Relaxed surfaces of Ca4Al6O13 (I-43m)

Miller indices refer to the conventional cell with roughly a = 8.8 Å. A slab's termination, or an adsorbate's site, needn't be the most stable one. Unless it was free, the lattice is the bulk crystal's, which may come from another functional.

A (310) slab with N2 added as an adsorbate (36 Al, 24 Ca, 2 N and 78 O atoms), relaxed in r2SCAN with the first 80 atoms held:
140
Lattice="8.7948 0 0 0 27.8115 0 0 0 23.3635" pbc="T T F"
O 5.376 1.158 6.38
O 0.688 14.853 6.472
Ca 7.544 0.424 6.716
Al 2.542 4.148 6.729
Ca 2.782 15.278 6.762
O 6.16 19.28 6.791
O 7.951 23.985 6.801
Al 5.474 2.902 6.94
Ca 5.906 23.939 6.913
Al 4.293 5.891 7.02
O 3.424 17.23 7.014
O 5.552 4.694 7.142
O 3.504 9.464 7.064
Al 4.632 27.63 7.18
O 3.647 2.898 7.251
Ca 1.492 9.993 7.255
Al 0.145 13.526 7.296
O 7.191 2.665 7.43
O 0.975 4.3 7.367
O 5.806 26.419 7.393
O 1.15 12.165 7.633
Al 7.723 19.153 7.668
O 0.023 17.918 7.81
O 5.686 11.522 7.932
O 1.186 25.649 7.918
O 4.693 22.651 8.05
O 0.251 8.382 8.063
O 6.005 18.448 8.072
O 3.252 27.629 8.136
Al 4.418 10.389 8.249
O 7.563 13.751 8.244
Al 0.026 24.334 8.231
Al 8.588 3.37 8.299
Al 4.431 17.404 8.344
O 3.753 6.472 8.525
Ca 1.324 6.7 8.51
O 7.931 20.651 8.477
Ca 7.626 16.112 8.577
Ca 5.589 20.777 8.642
O 3.088 13.989 8.688
O 7.483 0.104 8.784
O 0.791 2.004 8.878
O 5.188 15.91 8.878
Al 2.199 12.515 9.041
Al 6.596 12.515 9.041
Al 2.199 26.421 9.041
Al 6.596 26.421 9.041
Ca 2.929 1.767 9.077
O 5.188 9.12 9.204
O 0.791 23.026 9.204
Ca 7.442 9.199 9.362
O 3.169 11.1 9.403
Ca 3.045 23.105 9.362
O 7.567 25.006 9.403
Ca 5.75 4.492 9.576
Ca 1.353 18.398 9.576
Al 0 0.695 9.736
O 8.004 4.335 9.655
Al 4.397 7.648 9.736
Al 4.397 14.601 9.736
O 3.607 18.241 9.655
Al 0 21.554 9.736
O 7.567 11.377 9.956
O 3.169 25.282 9.956
O 5.626 13.43 10.18
O 1.228 27.336 10.18
O 4.397 2.781 10.432
O 5.626 6.591 10.407
O 0 16.687 10.432
O 1.228 20.497 10.407
O 1.228 12.877 10.456
O 5.626 26.783 10.456
O 1.228 6.038 10.684
O 5.626 19.944 10.684
O 3.169 8.091 10.907
O 7.567 21.997 10.907
Al 0 4.867 11.127
Al 0 11.82 11.127
Al 4.397 18.773 11.127
Al 4.397 25.726 11.127
O 7.982 1.127 11.239
O 3.66 15.073 11.249
Ca 1.369 15.055 11.412
Ca 5.672 0.868 11.481
Ca 2.936 10.277 11.48
Ca 7.521 24.099 11.452
O 5.287 24.335 11.512
O 7.423 8.423 11.674
Al 6.582 6.95 11.833
O 0.69 10.352 11.79
Al 2.186 6.989 11.865
Al 2.219 20.933 11.876
Al 6.462 20.97 11.875
O 3.045 22.556 11.929
Ca 2.832 3.531 12.034
O 5.226 17.463 11.987
O 7.469 5.46 12.064
O 0.544 3.541 12.2
Ca 5.544 12.597 12.223
O 3.174 19.514 12.18
O 3.628 26.941 12.175
Ca 1.227 26.713 12.295
O 7.908 12.747 12.364
Ca 7.702 17.283 12.379
Al 4.466 15.965 12.52
Al 8.539 1.999 12.634
O 3.161 5.633 12.706
Al 4.533 23.321 12.685
Al 8.776 9.059 12.777
O 4.619 10.744 12.752
O 6.016 14.96 12.843
O 7.331 19.786 12.804
O 0.358 24.853 12.768
O 1.206 7.809 12.97
O 5.662 22.079 12.982
O 0.008 15.449 13.133
Al 7.705 14.205 13.22
O 1.127 21.252 13.281
O 1.017 1.061 13.41
O 5.683 6.875 13.42
O 7.033 2.406 13.508
Al 0.063 19.907 13.469
Al 4.606 5.577 13.592
Ca 1.675 23.473 13.591
O 3.563 2.25 13.727
Ca 5.883 9.321 13.702
O 3.369 16.184 13.778
O 3.927 24.78 13.791
Al 4.131 26.638 13.842
O 5.296 0.328 13.929
O 0.615 18.397 13.892
Al 5.328 2.187 14.043
Ca 7.499 4.645 14.024
Ca 2.75 18.113 14.019
O 6.143 14.094 14.102
Al 2.564 0.873 14.185
O 7.908 9.412 14.211
O 5.276 4.123 14.265
N 8.43 6.561 15.51
N 8.713 7.556 15.88

A (310) slab with N2 added as an adsorbate (36 Al, 24 Ca, 2 N and 78 O atoms), relaxed in r2SCAN with the first 80 atoms held:
140
Lattice="8.7948 0 0 0 27.8115 0 0 0 23.3635" pbc="T T F"
O 5.376 1.158 6.38
O 0.688 14.853 6.472
Ca 7.544 0.424 6.716
Al 2.542 4.148 6.729
Ca 2.782 15.278 6.762
O 6.16 19.28 6.791
O 7.951 23.985 6.801
Al 5.474 2.902 6.94
Ca 5.906 23.939 6.913
Al 4.293 5.891 7.02
O 3.424 17.23 7.014
O 5.552 4.694 7.142
O 3.504 9.464 7.064
Al 4.632 27.63 7.18
O 3.647 2.898 7.251
Ca 1.492 9.993 7.255
Al 0.145 13.526 7.296
O 7.191 2.665 7.43
O 0.975 4.3 7.367
O 5.806 26.419 7.393
O 1.15 12.165 7.633
Al 7.723 19.153 7.668
O 0.023 17.918 7.81
O 5.686 11.522 7.932
O 1.186 25.649 7.918
O 4.693 22.651 8.05
O 0.251 8.382 8.063
O 6.005 18.448 8.072
O 3.252 27.629 8.136
Al 4.418 10.389 8.249
O 7.563 13.751 8.244
Al 0.026 24.334 8.231
Al 8.588 3.37 8.299
Al 4.431 17.404 8.344
O 3.753 6.472 8.525
Ca 1.324 6.7 8.51
O 7.931 20.651 8.477
Ca 7.626 16.112 8.577
Ca 5.589 20.777 8.642
O 3.088 13.989 8.688
O 7.483 0.104 8.784
O 0.791 2.004 8.878
O 5.188 15.91 8.878
Al 2.199 12.515 9.041
Al 6.596 12.515 9.041
Al 2.199 26.421 9.041
Al 6.596 26.421 9.041
Ca 2.929 1.767 9.077
O 5.188 9.12 9.204
O 0.791 23.026 9.204
Ca 7.442 9.199 9.362
O 3.169 11.1 9.403
Ca 3.045 23.105 9.362
O 7.567 25.006 9.403
Ca 5.75 4.492 9.576
Ca 1.353 18.398 9.576
Al 0 0.695 9.736
O 8.004 4.335 9.655
Al 4.397 7.648 9.736
Al 4.397 14.601 9.736
O 3.607 18.241 9.655
Al 0 21.554 9.736
O 7.567 11.377 9.956
O 3.169 25.282 9.956
O 5.626 13.43 10.18
O 1.228 27.336 10.18
O 4.397 2.781 10.432
O 5.626 6.591 10.407
O 0 16.687 10.432
O 1.228 20.497 10.407
O 1.228 12.877 10.456
O 5.626 26.783 10.456
O 1.228 6.038 10.684
O 5.626 19.944 10.684
O 3.169 8.091 10.907
O 7.567 21.997 10.907
Al 0 4.867 11.127
Al 0 11.82 11.127
Al 4.397 18.773 11.127
Al 4.397 25.726 11.127
O 7.976 1.126 11.24
O 3.656 15.076 11.246
Ca 1.366 15.055 11.416
Ca 5.657 0.874 11.49
Ca 2.937 10.279 11.479
Ca 7.519 24.1 11.451
O 5.286 24.335 11.513
O 7.397 8.409 11.723
O 0.685 10.336 11.774
Al 6.557 6.928 11.851
Al 2.183 6.991 11.862
Al 2.218 20.935 11.877
Al 6.46 20.973 11.876
O 3.044 22.559 11.93
Ca 2.842 3.576 11.989
O 5.224 17.462 11.989
O 7.47 5.455 12.05
O 0.554 3.535 12.179
Ca 5.549 12.586 12.223
O 3.174 19.515 12.18
O 3.629 26.952 12.169
Ca 1.203 26.728 12.299
O 7.912 12.75 12.362
Ca 7.7 17.287 12.378
Al 4.463 15.963 12.519
Al 8.51 2.024 12.63
O 3.163 5.652 12.702
Al 4.53 23.326 12.687
Al 8.779 9.061 12.8
O 4.62 10.733 12.757
O 6.009 14.952 12.843
O 7.328 19.79 12.807
O 0.351 24.861 12.768
O 1.215 7.803 12.992
O 5.659 22.082 12.983
O 0.001 15.452 13.135
Al 7.7 14.206 13.219
O 1.125 21.256 13.28
O 0.95 1.067 13.447
O 6.972 2.465 13.46
O 5.716 6.779 13.474
Al 0.062 19.911 13.468
Ca 1.672 23.481 13.585
O 3.524 2.256 13.669
Ca 5.928 9.316 13.679
Al 4.497 5.615 13.764
O 3.363 16.181 13.776
O 3.917 24.795 13.788
Al 4.109 26.661 13.843
O 0.614 18.401 13.891
O 5.272 0.354 13.953
Al 5.279 2.213 14.047
Ca 7.354 4.704 14.004
Ca 2.748 18.113 14.015
O 6.138 14.085 14.101
Al 2.522 0.895 14.168
O 7.923 9.474 14.216
O 5.191 4.12 14.373
N 3.416 6.547 15.36
N 2.719 7.099 15.995

A (310) slab with N2 added as an adsorbate (36 Al, 24 Ca, 2 N and 78 O atoms), relaxed in r2SCAN with the first 80 atoms held:
140
Lattice="8.7948 0 0 0 27.8115 0 0 0 23.3635" pbc="T T F"
O 5.376 1.158 6.38
O 0.688 14.853 6.472
Ca 7.544 0.424 6.716
Al 2.542 4.148 6.729
Ca 2.782 15.278 6.762
O 6.16 19.28 6.791
O 7.951 23.985 6.801
Al 5.474 2.902 6.94
Ca 5.906 23.939 6.913
Al 4.293 5.891 7.02
O 3.424 17.23 7.014
O 5.552 4.694 7.142
O 3.504 9.464 7.064
Al 4.632 27.63 7.18
O 3.647 2.898 7.251
Ca 1.492 9.993 7.255
Al 0.145 13.526 7.296
O 7.191 2.665 7.43
O 0.975 4.3 7.367
O 5.806 26.419 7.393
O 1.15 12.165 7.633
Al 7.723 19.153 7.668
O 0.023 17.918 7.81
O 5.686 11.522 7.932
O 1.186 25.649 7.918
O 4.693 22.651 8.05
O 0.251 8.382 8.063
O 6.005 18.448 8.072
O 3.252 27.629 8.136
Al 4.418 10.389 8.249
O 7.563 13.751 8.244
Al 0.026 24.334 8.231
Al 8.588 3.37 8.299
Al 4.431 17.404 8.344
O 3.753 6.472 8.525
Ca 1.324 6.7 8.51
O 7.931 20.651 8.477
Ca 7.626 16.112 8.577
Ca 5.589 20.777 8.642
O 3.088 13.989 8.688
O 7.483 0.104 8.784
O 0.791 2.004 8.878
O 5.188 15.91 8.878
Al 2.199 12.515 9.041
Al 6.596 12.515 9.041
Al 2.199 26.421 9.041
Al 6.596 26.421 9.041
Ca 2.929 1.767 9.077
O 5.188 9.12 9.204
O 0.791 23.026 9.204
Ca 7.442 9.199 9.362
O 3.169 11.1 9.403
Ca 3.045 23.105 9.362
O 7.567 25.006 9.403
Ca 5.75 4.492 9.576
Ca 1.353 18.398 9.576
Al 0 0.695 9.736
O 8.004 4.335 9.655
Al 4.397 7.648 9.736
Al 4.397 14.601 9.736
O 3.607 18.241 9.655
Al 0 21.554 9.736
O 7.567 11.377 9.956
O 3.169 25.282 9.956
O 5.626 13.43 10.18
O 1.228 27.336 10.18
O 4.397 2.781 10.432
O 5.626 6.591 10.407
O 0 16.687 10.432
O 1.228 20.497 10.407
O 1.228 12.877 10.456
O 5.626 26.783 10.456
O 1.228 6.038 10.684
O 5.626 19.944 10.684
O 3.169 8.091 10.907
O 7.567 21.997 10.907
Al 0 4.867 11.127
Al 0 11.82 11.127
Al 4.397 18.773 11.127
Al 4.397 25.726 11.127
O 7.992 1.133 11.248
O 3.658 15.079 11.247
Ca 1.367 15.051 11.409
Ca 5.675 0.866 11.498
Ca 2.941 10.28 11.478
Ca 7.524 24.098 11.453
O 5.29 24.337 11.517
O 7.442 8.424 11.658
Al 6.587 6.965 11.824
O 0.7 10.352 11.782
Al 2.181 6.989 11.864
Al 2.219 20.931 11.875
Al 6.468 20.965 11.873
O 3.051 22.551 11.927
O 7.46 5.463 12.05
O 5.227 17.464 11.988
Ca 2.857 3.497 12.09
O 0.538 3.555 12.229
Ca 5.559 12.589 12.222
O 3.171 19.51 12.181
O 3.61 26.916 12.186
Ca 1.228 26.708 12.291
O 7.916 12.756 12.361
Ca 7.7 17.285 12.377
Al 4.468 15.964 12.52
Al 8.56 1.992 12.648
O 3.161 5.629 12.697
Al 4.54 23.311 12.685
Al 8.776 9.067 12.776
O 4.618 10.746 12.758
O 6.017 14.956 12.839
O 7.344 19.779 12.794
O 0.361 24.85 12.774
O 1.192 7.797 12.974
O 5.67 22.071 12.983
O 0.009 15.456 13.134
Al 7.708 14.21 13.22
O 1.129 21.253 13.281
O 1.065 1.068 13.396
O 5.692 6.895 13.41
Al 0.069 19.906 13.475
O 7.075 2.381 13.567
Al 4.622 5.591 13.558
Ca 1.683 23.468 13.589
Ca 5.877 9.333 13.729
O 3.623 2.203 13.778
O 3.377 16.182 13.785
O 3.942 24.754 13.803
Al 4.164 26.601 13.836
O 5.347 0.247 13.896
O 0.617 18.403 13.925
Ca 7.498 4.627 13.977
Ca 2.752 18.108 14.022
Al 5.38 2.124 14.136
O 6.145 14.094 14.102
Al 2.594 0.838 14.202
O 5.298 4.141 14.215
O 7.895 9.481 14.181
N 5.553 1.984 16.208
N 5.658 1.819 17.288

A (310) slab (36 Al, 24 Ca and 78 O atoms), relaxed in HSE06+D4 with the first 80 atoms held:
138
Lattice="8.7948 0 0 0 27.8115 0 0 0 23.3635" pbc="T T F"
O 5.376 1.158 6.38
O 0.688 14.853 6.472
Ca 7.544 0.424 6.716
Al 2.542 4.148 6.729
Ca 2.782 15.278 6.762
O 6.16 19.28 6.791
O 7.951 23.985 6.801
Al 5.474 2.902 6.94
Ca 5.906 23.939 6.913
Al 4.293 5.891 7.02
O 3.424 17.23 7.014
O 5.552 4.694 7.142
O 3.504 9.464 7.064
Al 4.632 27.63 7.18
O 3.647 2.898 7.251
Ca 1.492 9.993 7.255
Al 0.145 13.526 7.296
O 7.191 2.665 7.43
O 0.975 4.3 7.367
O 5.806 26.419 7.393
O 1.15 12.165 7.633
Al 7.723 19.153 7.668
O 0.023 17.918 7.81
O 5.686 11.522 7.932
O 1.186 25.649 7.918
O 4.693 22.651 8.05
O 0.251 8.382 8.063
O 6.005 18.448 8.072
O 3.252 27.629 8.136
Al 4.418 10.389 8.249
O 7.563 13.751 8.244
Al 0.026 24.334 8.231
Al 8.588 3.37 8.299
Al 4.431 17.404 8.344
O 3.753 6.472 8.525
Ca 1.324 6.7 8.51
O 7.931 20.651 8.477
Ca 7.626 16.112 8.577
Ca 5.589 20.777 8.642
O 3.088 13.989 8.688
O 7.483 0.104 8.784
O 0.791 2.004 8.878
O 5.188 15.91 8.878
Al 2.199 12.515 9.041
Al 6.596 12.515 9.041
Al 2.199 26.421 9.041
Al 6.596 26.421 9.041
Ca 2.929 1.767 9.077
O 5.188 9.12 9.204
O 0.791 23.026 9.204
Ca 7.442 9.199 9.362
O 3.169 11.1 9.403
Ca 3.045 23.105 9.362
O 7.567 25.006 9.403
Ca 5.75 4.492 9.576
Ca 1.353 18.398 9.576
Al 0 0.695 9.736
O 8.004 4.335 9.655
Al 4.397 7.648 9.736
Al 4.397 14.601 9.736
O 3.607 18.241 9.655
Al 0 21.554 9.736
O 7.567 11.377 9.956
O 3.169 25.282 9.956
O 5.626 13.43 10.18
O 1.228 27.336 10.18
O 4.397 2.781 10.432
O 5.626 6.591 10.407
O 0 16.687 10.432
O 1.228 20.497 10.407
O 1.228 12.877 10.456
O 5.626 26.783 10.456
O 1.228 6.038 10.684
O 5.626 19.944 10.684
O 3.169 8.091 10.907
O 7.567 21.997 10.907
Al 0 4.867 11.127
Al 0 11.82 11.127
Al 4.397 18.773 11.127
Al 4.397 25.726 11.127
O 7.977 1.147 11.226
O 3.63 15.094 11.223
Ca 5.673 0.874 11.44
Ca 1.351 15.041 11.415
Ca 7.52 24.098 11.435
Ca 2.932 10.276 11.466
O 5.293 24.331 11.473
O 7.46 8.399 11.619
Al 6.596 6.957 11.814
O 0.696 10.347 11.769
Al 2.175 7.001 11.857
Al 2.231 20.944 11.863
Al 6.457 20.975 11.869
O 3.048 22.568 11.897
Ca 2.833 3.558 12.002
O 7.46 5.452 12.046
O 5.21 17.458 11.992
O 3.622 26.966 12.141
O 0.551 3.549 12.196
Ca 5.574 12.533 12.189
O 3.19 19.536 12.175
Ca 1.227 26.709 12.281
O 7.912 12.748 12.354
Ca 7.707 17.29 12.368
Al 4.445 15.952 12.503
Al 8.543 2.01 12.618
Al 4.536 23.33 12.649
O 3.165 5.644 12.686
O 4.611 10.715 12.735
O 0.348 24.863 12.741
Al 8.765 9.062 12.758
O 5.961 14.894 12.827
O 7.33 19.81 12.812
O 1.186 7.796 12.965
O 5.65 22.087 12.964
O 8.754 15.448 13.119
Al 7.67 14.198 13.2
O 1.134 21.275 13.255
O 1.019 1.065 13.381
O 5.709 6.863 13.41
Al 0.078 19.926 13.425
O 7.046 2.441 13.496
Ca 1.667 23.48 13.533
Al 4.609 5.589 13.557
O 3.567 2.271 13.684
Ca 5.859 9.322 13.732
O 3.938 24.815 13.734
O 3.353 16.183 13.761
O 0.651 18.423 13.828
Al 4.137 26.669 13.799
O 5.307 0.356 13.874
Al 5.331 2.206 13.995
Ca 7.477 4.661 13.982
Ca 2.774 18.118 13.993
Al 2.576 0.888 14.127
O 7.868 9.46 14.147
O 6.107 14.061 14.068
O 5.277 4.135 14.229

A (310) slab with N2 added as an adsorbate (36 Al, 24 Ca, 2 N and 78 O atoms), relaxed in HSE06+D4 with the first 80 atoms held:
140
Lattice="8.7948 0 0 0 27.8115 0 0 0 23.3635" pbc="T T F"
O 5.376 1.158 6.38
O 0.688 14.853 6.472
Ca 7.544 0.424 6.716
Al 2.542 4.148 6.729
Ca 2.782 15.278 6.762
O 6.16 19.28 6.791
O 7.951 23.985 6.801
Al 5.474 2.902 6.94
Ca 5.906 23.939 6.913
Al 4.293 5.891 7.02
O 3.424 17.23 7.014
O 5.552 4.694 7.142
O 3.504 9.464 7.064
Al 4.632 27.63 7.18
O 3.647 2.898 7.251
Ca 1.492 9.993 7.255
Al 0.145 13.526 7.296
O 7.191 2.665 7.43
O 0.975 4.3 7.367
O 5.806 26.419 7.393
O 1.15 12.165 7.633
Al 7.723 19.153 7.668
O 0.023 17.918 7.81
O 5.686 11.522 7.932
O 1.186 25.649 7.918
O 4.693 22.651 8.05
O 0.251 8.382 8.063
O 6.005 18.448 8.072
O 3.252 27.629 8.136
Al 4.418 10.389 8.249
O 7.563 13.751 8.244
Al 0.026 24.334 8.231
Al 8.588 3.37 8.299
Al 4.431 17.404 8.344
O 3.753 6.472 8.525
Ca 1.324 6.7 8.51
O 7.931 20.651 8.477
Ca 7.626 16.112 8.577
Ca 5.589 20.777 8.642
O 3.088 13.989 8.688
O 7.483 0.104 8.784
O 0.791 2.004 8.878
O 5.188 15.91 8.878
Al 2.199 12.515 9.041
Al 6.596 12.515 9.041
Al 2.199 26.421 9.041
Al 6.596 26.421 9.041
Ca 2.929 1.767 9.077
O 5.188 9.12 9.204
O 0.791 23.026 9.204
Ca 7.442 9.199 9.362
O 3.169 11.1 9.403
Ca 3.045 23.105 9.362
O 7.567 25.006 9.403
Ca 5.75 4.492 9.576
Ca 1.353 18.398 9.576
Al 0 0.695 9.736
O 8.004 4.335 9.655
Al 4.397 7.648 9.736
Al 4.397 14.601 9.736
O 3.607 18.241 9.655
Al 0 21.554 9.736
O 7.567 11.377 9.956
O 3.169 25.282 9.956
O 5.626 13.43 10.18
O 1.228 27.336 10.18
O 4.397 2.781 10.432
O 5.626 6.591 10.407
O 0 16.687 10.432
O 1.228 20.497 10.407
O 1.228 12.877 10.456
O 5.626 26.783 10.456
O 1.228 6.038 10.684
O 5.626 19.944 10.684
O 3.169 8.091 10.907
O 7.567 21.997 10.907
Al 0 4.867 11.127
Al 0 11.82 11.127
Al 4.397 18.773 11.127
Al 4.397 25.726 11.127
O 7.976 1.142 11.224
O 3.646 15.083 11.235
Ca 5.679 0.874 11.444
Ca 1.361 15.044 11.402
Ca 7.517 24.097 11.436
Ca 2.936 10.276 11.465
O 5.29 24.331 11.481
O 7.447 8.411 11.636
Al 6.596 6.953 11.816
O 0.698 10.35 11.772
Al 2.183 6.993 11.856
Al 2.231 20.941 11.866
Al 6.455 20.974 11.868
O 3.046 22.564 11.903
Ca 2.833 3.546 12.017
O 5.227 17.46 11.974
O 7.466 5.457 12.055
O 3.617 26.954 12.146
O 0.548 3.542 12.192
Ca 5.551 12.572 12.2
O 3.187 19.528 12.178
Ca 1.23 26.705 12.281
O 7.903 12.738 12.358
Ca 7.696 17.275 12.367
Al 4.465 15.965 12.502
Al 8.543 2.001 12.617
O 3.167 5.637 12.682
O 4.616 10.736 12.727
Al 4.534 23.328 12.656
O 0.348 24.857 12.74
Al 8.777 9.06 12.756
O 5.997 14.935 12.83
O 7.319 19.802 12.808
O 1.202 7.804 12.961
O 5.65 22.086 12.965
O 8.784 15.438 13.112
Al 7.691 14.197 13.199
O 1.13 21.26 13.258
O 1.024 1.058 13.377
O 5.687 6.888 13.393
Al 0.067 19.915 13.421
O 7.046 2.41 13.5
Al 4.619 5.588 13.546
Ca 1.662 23.474 13.537
O 3.563 2.263 13.701
Ca 5.885 9.328 13.673
O 3.934 24.803 13.745
O 3.381 16.195 13.766
O 0.628 18.402 13.805
Al 4.131 26.657 13.804
O 5.296 0.343 13.875
Al 5.329 2.196 13.997
Ca 7.503 4.63 13.997
Ca 2.749 18.112 13.992
Al 2.575 0.878 14.139
O 6.125 14.09 14.065
O 5.284 4.13 14.208
O 7.896 9.426 14.168
N 8.52 6.512 15.49
N 0.07 7.458 15.908
